Relaxed structures: P63cm YInO3(10-10) on Fm-3m PbSe(100)

1 cell of YInO3(10-10) on 4 of PbSe(100), with [1-210] along [001]; the film is strained by +0.2% and −2.1% in the plane and +1.1% along its normal. The learned potential PET-MAD placed the film on the substrate, for up to three pairs of terminations. DFT then relaxed up to 6 Å on each side of the interface, with the rest of the substrate held and the rest of the film rigid, and the same atoms of each slab alone.

The interface (24 In, 72 O, 32 Pb, 32 Se and 24 Y atoms), relaxed in r2SCAN+rVV10:
184
Lattice="4.3452 4.3452 0 -8.6904 8.6904 0 0 0 57.6" pbc="T T F"
Pb 2.167 2.171 6.677
Se -0.003 4.338 6.657
Pb -2.178 6.516 6.677
Pb 2.167 6.516 6.677
Se -4.348 8.683 6.657
Se -0.003 8.683 6.657
Pb -2.178 10.861 6.677
Se -4.348 13.028 6.657
Se 2.168 2.169 9.562
Pb -0.004 4.345 9.554
Pb 4.342 4.345 9.554
Se -2.177 6.514 9.562
Se 2.168 6.514 9.562
Pb -4.349 8.69 9.554
Pb -0.003 8.69 9.554
Se -2.177 10.859 9.562
Se 0 0 12.763
Pb -2.173 2.173 12.763
Pb 2.173 2.173 12.763
Se -4.345 4.345 12.763
Se 0 4.345 12.763
Pb -6.518 6.518 12.763
Pb -2.173 6.518 12.763
Se -4.345 8.69 12.763
Pb 0 0 15.836
Se -2.173 2.173 15.836
Se 2.173 2.173 15.836
Pb -4.345 4.345 15.836
Pb 0 4.345 15.836
Se -6.518 6.518 15.836
Se -2.173 6.518 15.836
Pb -4.345 8.69 15.836
Se 0 0 18.908
Pb -2.173 2.173 18.908
Pb 2.173 2.173 18.908
Se -4.345 4.345 18.908
Se 0 4.345 18.908
Pb -6.518 6.518 18.908
Pb -2.173 6.518 18.908
Se -4.345 8.69 18.908
Pb 0 0 21.981
Se -2.173 2.173 21.981
Se 2.173 2.173 21.981
Pb -4.345 4.345 21.981
Pb 0 4.345 21.981
Se -6.518 6.518 21.981
Se -2.173 6.518 21.981
Pb -4.345 8.69 21.981
Pb -2.142 2.207 24.972
Pb 2.161 2.165 25.025
Se -4.329 4.346 25.037
Se 0.026 4.369 25.047
Pb -2.167 6.527 25.025
Se -4.371 8.662 25.047
Pb -2.209 10.83 24.972
Se -4.346 13.018 25.037
Se 2.098 2.151 28.033
Pb 0.108 4.413 28.046
Se -2.158 6.585 28.033
Pb -4.421 8.575 28.046
Se -6.5 6.512 28.219
Se 2.171 6.493 28.218
Pb -4.233 4.369 28.715
Pb -4.377 12.914 28.716
In -1.404 2.835 30.659
O 0.356 4.03 30.683
O -2.742 4.489 30.686
O -4.039 8.326 30.683
In -2.844 10.086 30.66
O -4.498 11.423 30.686
O 0.001 1.239 30.837
O -1.249 8.68 30.837
Y 1.991 2.352 30.918
Y -2.361 6.691 30.917
O -2.404 2.43 32.512
In 0.712 5.046 32.489
In -5.055 7.969 32.488
O -2.439 11.085 32.514
O 2.334 3.696 32.628
Y -4.118 4.141 32.553
O -3.706 6.347 32.626
O -0.874 6.41 32.557
O -6.419 9.556 32.559
Y -4.15 12.799 32.554
O -0.015 1.324 34.227
O -1.333 8.696 34.228
Y 2.049 2.294 34.421
In -1.436 2.869 34.355
O 0.264 4.121 34.359
Y -2.303 6.634 34.419
O -4.134 8.418 34.36
In -2.879 10.117 34.357
O -2.845 4.394 34.548
O -4.404 11.525 34.549
O -0.682 6.563 36.041
O -6.589 9.348 36.041
Y -0.125 0.128 36.202
O -1.899 1.932 36.199
In 0.731 5.045 36.203
In -5.061 7.943 36.202
Y -0.131 8.81 36.202
O -1.944 10.579 36.203
O 2.15 3.502 36.359
O -3.503 6.539 36.357
O 0.163 1.51 38.034
In -1.442 2.866 38.032
O -3.047 4.197 38.033
O -0.246 4.607 38.032
Y -1.975 6.308 38.032
O -1.514 8.525 38.034
O -4.635 8.909 38.035
In -2.889 10.109 38.034
Y -6.321 10.651 38.033
O -4.224 11.707 38.035
O 2.15 3.502 39.708
O -3.504 6.539 39.709
Y -0.125 0.128 39.865
O -1.901 1.933 39.865
In 0.731 5.044 39.86
In -5.061 7.942 39.867
Y -0.131 8.81 39.863
O -1.944 10.579 39.865
O -0.682 6.562 40.024
O -6.588 9.349 40.028
O -2.854 4.391 41.534
O -4.416 11.521 41.533
Y 2.048 2.301 41.694
In -1.441 2.872 41.696
O 0.273 4.105 41.691
Y -2.304 6.638 41.694
O -4.117 8.407 41.695
In -2.889 10.115 41.694
O -1.331 8.712 41.849
O -0.022 1.329 41.851
O -2.419 2.435 43.524
O 2.335 3.683 43.526
In 0.73 5.038 43.524
O -3.686 6.352 43.526
O -0.874 6.37 43.525
In -5.061 7.936 43.526
Y 0.198 8.481 43.524
O -6.397 9.534 43.527
O -2.463 11.081 43.527
Y -4.149 12.824 43.525
O -0.022 1.33 45.2
O -1.331 8.711 45.201
Y 2.048 2.3 45.357
In -1.441 2.872 45.352
O 0.272 4.106 45.357
Y -2.303 6.638 45.355
O -4.117 8.407 45.357
In -2.889 10.115 45.359
O -2.854 4.389 45.516
O -4.415 11.521 45.52
O -0.685 6.569 47.011
O -6.58 9.364 47.01
Y -0.116 0.126 47.142
Y -0.133 8.799 47.143
O -1.893 1.968 47.213
In 0.743 5.063 47.177
In -5.075 7.937 47.177
O -1.981 10.574 47.215
O 2.156 3.505 47.344
O -3.515 6.524 47.343
O 0.201 1.515 48.937
O -1.524 8.479 48.938
O -3.061 4.236 49.038
O -0.237 4.653 49.006
O -4.664 8.918 49.006
O -4.246 11.742 49.039
In -1.407 2.918 49.061
Y -1.988 6.302 49.063
In -2.929 10.087 49.065
Y -6.312 10.671 49.065
Y -0.139 0.238 50.646
Y -0.247 8.82 50.646
O 2.156 3.577 50.702
In 0.931 5.202 50.743
O -3.589 6.525 50.697
In -5.213 7.749 50.742
O -1.641 1.979 50.896
O -1.99 10.323 50.9
O -0.46 6.652 50.952
O -6.66 9.142 50.95

The strained slab of P63cm YInO3(10-10) alone (24 In, 72 O and 24 Y atoms), relaxed in r2SCAN+rVV10:
120
Lattice="4.3452 4.3452 0 -8.6904 8.6904 0 0 0 33.6" pbc="T T F"
O -2.636 4.484 6.644
O -4.495 11.316 6.645
O 0.52 4.138 6.691
O -4.15 8.16 6.691
In -1.25 3.024 6.833
In -3.036 9.93 6.833
O -0.017 1.401 6.9
Y 2.03 2.405 6.94
Y -2.417 6.649 6.939
O -1.413 8.696 6.899
In 0.766 5.091 8.518
O -0.889 6.408 8.548
In -5.103 7.913 8.518
Y -8.49 8.498 8.519
Y 0.181 8.479 8.518
O -6.42 9.569 8.55
O -2.411 2.485 8.572
O -3.7 6.306 8.649
O -2.496 11.089 8.573
O 2.373 3.688 8.651
O -0.016 1.33 10.241
O -1.34 8.695 10.242
Y 2.059 2.291 10.438
In -1.43 2.892 10.4
O 0.281 4.138 10.364
Y -2.301 6.622 10.436
O -4.153 8.399 10.365
In -2.904 10.108 10.402
O -2.857 4.399 10.576
O -4.41 11.535 10.576
O -0.682 6.562 12.063
O -6.589 9.347 12.062
Y -0.126 0.127 12.224
O -1.9 1.932 12.221
In 0.731 5.044 12.225
In -5.062 7.942 12.223
Y -0.132 8.81 12.224
O -1.945 10.578 12.224
O 2.149 3.501 12.38
O -3.504 6.538 12.379
O 0.162 1.509 14.056
In -1.443 2.865 14.054
O -3.047 4.197 14.055
O -0.247 4.607 14.053
Y -1.975 6.308 14.054
O -1.514 8.524 14.055
O -4.636 8.908 14.056
In -2.889 10.108 14.056
Y -6.322 10.651 14.055
O -4.225 11.706 14.056
O 2.15 3.502 15.73
O -3.504 6.538 15.73
Y -0.125 0.127 15.887
O -1.901 1.933 15.887
In 0.731 5.044 15.882
In -5.062 7.941 15.889
Y -0.131 8.81 15.885
O -1.945 10.578 15.887
O -0.682 6.561 16.046
O -6.588 9.348 16.05
O -2.855 4.39 17.555
O -4.417 11.52 17.555
Y 2.047 2.3 17.716
In -1.442 2.871 17.717
O 0.273 4.104 17.713
Y -2.304 6.637 17.716
O -4.117 8.406 17.716
In -2.889 10.115 17.715
O -0.023 1.328 17.872
O -1.331 8.711 17.871
O -2.42 2.434 19.545
O 2.334 3.682 19.548
In 0.73 5.038 19.546
O -3.687 6.351 19.547
O -0.875 6.369 19.546
In -5.062 7.936 19.548
Y 0.197 8.48 19.546
O -6.398 9.533 19.549
O -2.464 11.081 19.548
Y -4.149 12.823 19.547
O -0.023 1.329 21.222
O -1.332 8.711 21.222
Y 2.047 2.3 21.379
In -1.442 2.871 21.373
O 0.271 4.105 21.379
Y -2.304 6.637 21.377
O -4.118 8.406 21.379
In -2.889 10.114 21.381
O -2.855 4.388 21.538
O -4.416 11.521 21.542
O -0.685 6.568 23.032
O -6.581 9.364 23.032
Y -0.117 0.125 23.164
O -1.894 1.967 23.235
In 0.742 5.063 23.199
In -5.076 7.936 23.199
Y -0.134 8.798 23.165
O -1.982 10.574 23.237
O 2.156 3.504 23.366
O -3.516 6.523 23.365
O 0.201 1.514 24.958
O -0.238 4.652 25.028
O -1.525 8.479 24.96
O -4.665 8.917 25.027
In -1.408 2.917 25.083
O -3.062 4.235 25.06
Y -1.989 6.301 25.084
In -2.93 10.086 25.086
Y -6.312 10.67 25.087
O -4.247 11.741 25.061
Y -0.14 0.237 26.668
O 2.156 3.576 26.724
O -3.59 6.524 26.719
Y -0.247 8.819 26.668
In 0.931 5.202 26.764
In -5.213 7.748 26.764
O -1.642 1.979 26.918
O -1.991 10.322 26.922
O -0.461 6.651 26.973
O -6.661 9.141 26.972

The strained slab of P63cm YInO3(10-10) alone (24 In, 72 O and 24 Y atoms), relaxed in r2SCAN+rVV10:
120
Lattice="4.3452 4.3452 0 -8.6904 8.6904 0 0 0 33.6" pbc="T T F"
O -0.058 1.433 6.659
O 0.478 4.155 6.719
O -4.188 8.183 6.722
O -1.465 8.718 6.657
In -1.304 3.047 6.848
In -3.079 9.964 6.848
O -2.707 4.493 6.938
O -4.523 11.368 6.938
Y 1.949 2.379 6.967
Y -2.411 6.712 6.966
O -0.748 6.614 8.423
O -6.645 9.407 8.426
Y 4.198 4.47 8.548
In 0.728 5.122 8.531
In -5.154 7.931 8.535
Y -0.157 8.807 8.547
O -1.921 1.984 8.603
O -2.016 10.579 8.604
O 2.144 3.52 8.811
O -3.552 6.516 8.81
O 0.141 1.5 10.411
In -1.442 2.893 10.43
O -3.061 4.212 10.433
O -0.244 4.653 10.379
O -1.529 8.519 10.41
O -4.688 8.901 10.387
In -2.927 10.098 10.43
O -4.243 11.719 10.433
Y -1.992 6.308 10.452
Y -6.338 10.652 10.454
O 2.13 3.5 12.09
O -3.523 6.537 12.091
O -1.92 1.931 12.247
Y 4.201 4.471 12.247
In 0.712 5.042 12.241
In -5.081 7.94 12.249
Y -0.15 8.808 12.245
O -1.964 10.577 12.247
O -0.702 6.56 12.406
O -6.607 9.347 12.41
O -2.874 4.388 13.915
O -4.436 11.519 13.915
Y 2.028 2.298 14.076
In -1.461 2.87 14.077
O 0.254 4.103 14.073
Y -2.324 6.636 14.076
O -4.136 8.405 14.076
In -2.908 10.113 14.075
O -0.042 1.327 14.233
O -1.35 8.71 14.231
O 2.316 3.681 15.908
In 0.711 5.036 15.906
O -3.706 6.35 15.907
O -0.894 6.368 15.906
O 1.907 6.778 15.905
In -5.081 7.934 15.908
Y 0.178 8.479 15.906
O -6.417 9.532 15.909
O -2.483 11.079 15.908
Y -4.168 12.822 15.907
O -0.042 1.328 17.582
O -1.351 8.709 17.582
Y 2.028 2.298 17.739
In -1.461 2.87 17.733
O 0.252 4.104 17.739
Y -2.323 6.636 17.737
O -4.137 8.405 17.739
In -2.909 10.112 17.741
O -2.874 4.387 17.898
O -4.435 11.519 17.902
O -0.701 6.561 19.407
O -6.609 9.346 19.407
O -1.919 1.93 19.565
Y 4.201 4.471 19.568
In 0.712 5.043 19.569
In -5.081 7.941 19.567
Y -0.151 8.808 19.568
O -1.964 10.577 19.568
O 2.13 3.5 19.724
O -3.523 6.537 19.723
O 0.143 1.508 21.4
In -1.462 2.864 21.398
O -3.066 4.195 21.398
O -0.266 4.605 21.397
Y -1.994 6.306 21.398
O -1.533 8.523 21.399
O -4.655 8.907 21.4
In -2.908 10.107 21.4
Y -6.341 10.649 21.399
O -4.244 11.704 21.401
O 2.135 3.488 23.064
O -3.528 6.517 23.061
Y 4.192 4.469 23.19
In 0.731 5.049 23.219
In -5.093 7.916 23.223
Y -0.162 8.806 23.191
O -1.894 1.946 23.259
O -1.991 10.543 23.265
O -0.698 6.559 23.388
O -6.599 9.35 23.391
O -2.86 4.419 24.854
O -4.459 11.513 24.856
O 0.335 4.072 25.049
Y 2.023 2.274 25.111
In -1.394 2.903 25.101
Y -2.312 6.628 25.112
O -4.112 8.314 25.051
In -2.946 10.044 25.105
O -0.023 1.282 25.207
O -1.324 8.674 25.208
Y -4.064 4.086 26.672
Y -4.127 12.714 26.673
In 0.93 5.19 26.786
O -0.719 6.376 26.761
In -5.23 7.72 26.789
O -6.418 9.368 26.76
O -2.323 2.641 26.934
O -2.68 10.973 26.937
O 2.385 3.798 26.954
O -3.838 6.265 26.952

The interface (24 In, 72 O, 32 Pb, 32 Se and 24 Y atoms), relaxed in r2SCAN+rVV10:
184
Lattice="4.3452 4.3452 0 -8.6904 8.6904 0 0 0 57.6" pbc="T T F"
Pb 2.167 2.171 6.675
Se -0.003 4.338 6.655
Pb -2.178 6.516 6.675
Pb 2.167 6.516 6.675
Se -4.348 8.683 6.655
Se -0.003 8.683 6.655
Pb -2.178 10.861 6.675
Se -4.348 13.028 6.655
Se 2.168 2.169 9.56
Pb -0.004 4.345 9.553
Pb 4.342 4.345 9.553
Se -2.177 6.514 9.56
Se 2.168 6.514 9.56
Pb -4.349 8.69 9.553
Pb -0.003 8.69 9.553
Se -2.177 10.859 9.56
Se 0 0 12.762
Pb -2.173 2.173 12.762
Pb 2.173 2.173 12.762
Se -4.345 4.345 12.762
Se 0 4.345 12.762
Pb -6.518 6.518 12.762
Pb -2.173 6.518 12.762
Se -4.345 8.69 12.762
Pb 0 0 15.834
Se -2.173 2.173 15.834
Se 2.173 2.173 15.834
Pb -4.345 4.345 15.834
Pb 0 4.345 15.834
Se -6.518 6.518 15.834
Se -2.173 6.518 15.834
Pb -4.345 8.69 15.834
Se 0 0 18.907
Pb -2.173 2.173 18.907
Pb 2.173 2.173 18.907
Se -4.345 4.345 18.907
Se 0 4.345 18.907
Pb -6.518 6.518 18.907
Pb -2.173 6.518 18.907
Se -4.345 8.69 18.907
Pb 0 0 21.979
Se -2.173 2.173 21.979
Se 2.173 2.173 21.979
Pb -4.345 4.345 21.979
Pb 0 4.345 21.979
Se -6.518 6.518 21.979
Se -2.173 6.518 21.979
Pb -4.345 8.69 21.979
Pb 2.129 2.144 24.972
Pb -2.163 2.185 25.028
Se 0.014 4.349 25.034
Se 4.317 4.315 25.047
Se -4.315 4.374 25.047
Pb -2.143 6.561 24.972
Se -4.349 8.676 25.034
Pb -2.184 10.854 25.028
Se -2.092 2.212 28.038
Pb 4.224 4.259 28.036
Pb -4.258 4.466 28.036
Se -2.211 10.783 28.038
Se -2.163 6.519 28.206
Se -6.519 10.853 28.206
Pb 0.051 4.434 28.72
Pb -4.433 8.641 28.719
In 1.397 1.48 30.648
In -1.48 7.294 30.648
O -4.668 4.739 30.685
O 3.951 4.67 30.685
O 0.169 5.954 30.715
O -5.954 8.522 30.715
O 0.035 3.11 30.816
O -3.109 8.656 30.815
Y -1.974 2.001 30.926
Y -2 10.665 30.925
O -2.255 3.571 32.416
O -3.571 10.947 32.413
In 3.561 3.668 32.487
Y -0.201 4.58 32.547
In -3.668 5.129 32.487
O -1.943 6.354 32.506
Y -4.578 8.893 32.545
O -6.355 10.633 32.506
O 2.033 5.087 32.765
O -5.085 6.658 32.764
O -0.151 2.94 34.219
O -2.938 8.843 34.22
In 1.364 1.521 34.349
O -4.137 4.2 34.349
In -1.523 7.324 34.349
O -4.205 12.828 34.349
Y -2.384 2.395 34.416
Y -2.394 11.078 34.413
O -0.111 5.774 34.541
O -5.772 8.804 34.542
O 1.798 2.494 36.199
In 3.545 3.694 36.199
O -2.095 3.786 36.198
Y 0.112 4.237 36.198
In -3.7 5.141 36.196
O 2.209 5.292 36.199
O -5.304 6.473 36.197
O -2.504 6.883 36.196
Y -4.232 8.584 36.196
O -3.771 10.8 36.198
O -0.107 5.778 37.872
O -5.761 8.815 37.873
In 1.372 1.527 38.031
Y -2.382 2.404 38.029
O -4.158 4.209 38.029
Y -6.733 6.741 38.028
In -1.526 7.32 38.024
O -4.202 12.855 38.03
O -0.155 2.934 38.193
O -2.939 8.838 38.188
O 2.017 5.106 39.697
O -5.111 6.666 39.698
In 3.544 3.701 39.858
Y -0.21 4.576 39.858
In -3.699 5.148 39.86
O -1.984 6.381 39.856
Y -4.561 8.914 39.859
O -6.374 10.682 39.859
O -2.28 3.605 40.015
O -3.588 10.988 40.014
In 1.372 1.522 41.69
Y -2.061 2.064 41.69
O 0.036 3.119 41.691
O -4.676 4.71 41.688
O 3.97 4.667 41.691
O 0.078 5.958 41.69
Y -6.405 6.412 41.688
In -1.527 7.314 41.688
O -5.943 8.628 41.69
O -3.131 8.646 41.689
O -2.28 3.605 43.364
O -3.588 10.987 43.365
In 3.544 3.7 43.523
Y -0.209 4.576 43.521
In -3.699 5.147 43.516
O -1.985 6.382 43.521
Y -4.561 8.913 43.52
O -6.374 10.682 43.522
O 2.018 5.107 43.685
O -5.112 6.665 43.681
O -0.156 2.933 45.189
O -2.939 8.839 45.19
In 1.372 1.528 45.35
O -4.157 4.208 45.348
Y -2.382 2.404 45.35
Y -6.734 6.741 45.35
In -1.526 7.32 45.352
O -4.201 12.855 45.351
O -0.107 5.777 45.507
O -5.761 8.815 45.506
Y 0.117 4.236 47.144
Y -4.225 8.583 47.144
O 1.769 2.485 47.211
In 3.527 3.683 47.166
O -2.097 3.776 47.189
In -3.678 5.169 47.163
O 2.211 5.302 47.171
O -5.296 6.487 47.169
O -2.478 6.926 47.215
O -3.766 10.796 47.188
O -0.095 5.793 48.791
O -5.785 8.794 48.79
O -4.154 4.255 48.988
O -4.247 12.852 48.989
In 1.301 1.516 49.062
Y -2.387 2.407 49.051
In -1.508 7.397 49.064
Y -2.399 11.087 49.05
O -0.19 2.992 49.18
O -2.982 8.889 49.179
Y -0.291 4.664 50.635
Y -4.655 8.99 50.634
In 3.365 3.547 50.746
O 1.93 4.958 50.683
In -3.537 5.334 50.744
O -4.947 6.77 50.683
O -1.75 6.449 50.887
O -6.441 10.453 50.885
O -3.713 11.001 50.949
O -2.302 3.72 50.95

The strained slab of P63cm YInO3(10-10) alone (24 In, 72 O and 24 Y atoms), relaxed in r2SCAN+rVV10:
120
Lattice="4.3452 4.3452 0 -8.6904 8.6904 0 0 0 33.6" pbc="T T F"
O 3.791 4.57 6.676
O -4.568 4.9 6.676
O 0.162 6.068 6.666
O -6.066 8.53 6.666
In 1.239 1.31 6.809
In -1.308 7.452 6.809
O 0.044 2.958 6.855
Y 2.335 6.302 6.934
Y -6.3 6.357 6.933
O -2.956 8.648 6.854
O -2.251 3.556 8.401
O -3.555 10.943 8.398
In 3.514 3.625 8.499
Y -0.202 4.545 8.492
In -3.624 5.176 8.499
O -1.891 6.344 8.549
Y -4.543 8.895 8.491
O -6.343 10.582 8.55
O 2.002 5.093 8.756
O -5.09 6.69 8.755
O -0.142 2.934 10.215
O -2.931 8.835 10.215
O -4.122 4.217 10.339
O -4.22 12.814 10.339
In 1.365 1.498 10.377
Y -2.381 2.394 10.413
In -1.499 7.324 10.378
Y -2.392 11.076 10.41
O -0.095 5.762 10.542
O -5.759 8.789 10.542
O 1.803 2.49 12.203
In 3.55 3.69 12.203
O -2.09 3.782 12.203
Y 0.117 4.233 12.202
In -3.695 5.138 12.2
O 2.214 5.288 12.203
O -5.299 6.469 12.201
O -2.499 6.879 12.2
Y -4.227 8.58 12.2
O -3.766 10.796 12.202
O -0.102 5.774 13.877
O -5.756 8.81 13.877
In 1.377 1.523 14.035
Y -2.377 2.399 14.034
O -4.153 4.205 14.034
Y -6.728 6.737 14.032
In -1.521 7.316 14.028
O -4.197 12.851 14.034
O -0.15 2.93 14.197
O -2.934 8.834 14.193
O 2.022 5.102 15.701
O -5.106 6.662 15.702
In 3.549 3.697 15.862
Y -0.205 4.572 15.863
In -3.694 5.144 15.864
O -1.979 6.377 15.86
Y -4.556 8.909 15.863
O -6.369 10.678 15.863
O -2.275 3.601 16.019
O -3.583 10.983 16.018
In 1.377 1.518 17.695
Y -2.056 2.06 17.694
O 0.041 3.115 17.695
O -4.671 4.706 17.692
O 3.975 4.663 17.695
O 0.083 5.955 17.695
Y -6.399 6.407 17.692
In -1.522 7.31 17.692
O -5.938 8.624 17.694
O -3.126 8.642 17.693
O -2.275 3.601 19.369
O -3.583 10.983 19.369
In 3.549 3.696 19.527
Y -0.204 4.572 19.526
In -3.694 5.143 19.52
O -1.98 6.378 19.526
Y -4.556 8.909 19.524
O -6.369 10.678 19.526
O 2.023 5.103 19.689
O -5.107 6.661 19.685
O -0.151 2.93 21.193
O -2.934 8.835 21.194
In 1.377 1.524 21.354
Y -2.377 2.4 21.355
O -4.152 4.204 21.352
Y -6.729 6.737 21.355
In -1.521 7.316 21.356
O -4.196 12.851 21.355
O -0.102 5.773 21.511
O -5.756 8.811 21.51
Y 0.122 4.232 23.148
Y -4.22 8.579 23.148
O 1.773 2.481 23.215
In 3.532 3.679 23.17
O -2.092 3.772 23.193
In -3.673 5.165 23.168
O 2.216 5.298 23.175
O -5.291 6.483 23.173
O -2.473 6.922 23.219
O -3.761 10.792 23.192
O -0.09 5.789 24.795
O -5.78 8.79 24.794
O -4.149 4.251 24.992
O -4.242 12.848 24.993
In 1.306 1.512 25.067
Y -2.382 2.403 25.055
In -1.503 7.393 25.068
Y -2.394 11.083 25.054
O -0.185 2.988 25.184
O -2.977 8.885 25.183
Y -0.286 4.66 26.639
Y -4.65 8.986 26.638
O 1.935 4.954 26.687
In -3.532 5.33 26.748
O -4.942 6.766 26.687
In 3.37 3.543 26.75
O -1.745 6.445 26.892
O -6.436 10.449 26.889
O -2.297 3.716 26.955
O -3.708 10.996 26.953
